Relaxed crystal structures

Tl8Ru8O27 (P-4m2), relaxed in r2SCAN:
{"group": "P-4m2", "cell": {"a": 7.23, "c": 10.267}, "sites": [["Tl", "4j", 0.2381, 0, 0.1196], ["Tl", "4k", 0.249, 0.5, 0.6266], ["Ru", "4j", 0.2509, 0, 0.6241], ["Ru", "4k", 0.2498, 0.5, 0.1258], ["O", "4h", 0.3106, 0.3106, 0], ["O", "4i", 0.2031, 0.2031, 0.5], ["O", "2e", 0, 0, 0.3174], ["O", "2f", 0.5, 0.5, 0.2053], ["O", "8l", 0.1983, 0.6944, 0.2534], ["O", "2g", 0, 0.5, 0.4516], ["O", "2g", 0, 0.5, 0.0637], ["O", "2g", 0, 0.5, 0.7432], ["O", "1c", 0.5, 0.5, 0.5]]}

Tl8Ru8O27 (C2), relaxed in r2SCAN+U:
{"group": "C2", "cell": {"a": 10.183, "b": 10.216, "c": 10.172, "beta": 90.47}, "sites": [["Tl", "4c", 0.1109, 0, 0.6142], ["Tl", "4c", 0.123, 0.7448, 0.8734], ["Tl", "4c", 0.129, 0.2441, 0.3749], ["Tl", "4c", 0.1292, 0.4922, 0.1246], ["Ru", "4c", 0.1241, 0.242, 0.875], ["Ru", "4c", 0.1243, 0.4903, 0.6266], ["Ru", "4c", 0.1263, 0.9909, 0.1251], ["Ru", "4c", 0.1267, 0.7391, 0.3744], ["O", "2a", 0, 0.3194, 0], ["O", "2a", 0, 0.6127, 0], ["O", "2a", 0, 0.9108, 0], ["O", "2b", 0, 0.4125, 0.5], ["O", "2b", 0, 0.8033, 0.5], ["O", "4c", 0.0005, 0.6145, 0.291], ["O", "4c", 0.005, 0.12, 0.2046], ["O", "4c", 0.0448, 0.3653, 0.7486], ["O", "4c", 0.0492, 0.8639, 0.2466], ["O", "4c", 0.2016, 0.6174, 0.5043], ["O", "4c", 0.205, 0.1165, 0.0006], ["O", "4c", 0.2437, 0.8761, 0.749], ["O", "4c", 0.2469, 0.3633, 0.5481], ["O", "4c", 0.2491, 0.1672, 0.7508], ["O", "4c", 0.2492, 0.57, 0.7503], ["O", "4c", 0.2498, 0.3662, 0.9583]]}

Ag2Ru2O7 (C2/c), relaxed in r2SCAN:
{"group": "C2/c", "cell": {"a": 12.293, "b": 7.104, "c": 9.962, "beta": 144.55}, "sites": [["Ag", "4a", 0, 0, 0], ["Ag", "4c", 0.25, 0.25, 0], ["Ru", "4b", 0, 0.5, 0], ["Ru", "4d", 0.25, 0.25, 0.5], ["O", "4e", 0, 0.1489, 0.25], ["O", "8f", 0.0462, 0.2633, 0.635], ["O", "8f", 0.1699, 0.4596, 0.5237], ["O", "8f", 0.2105, 0.6027, 0.8044]]}
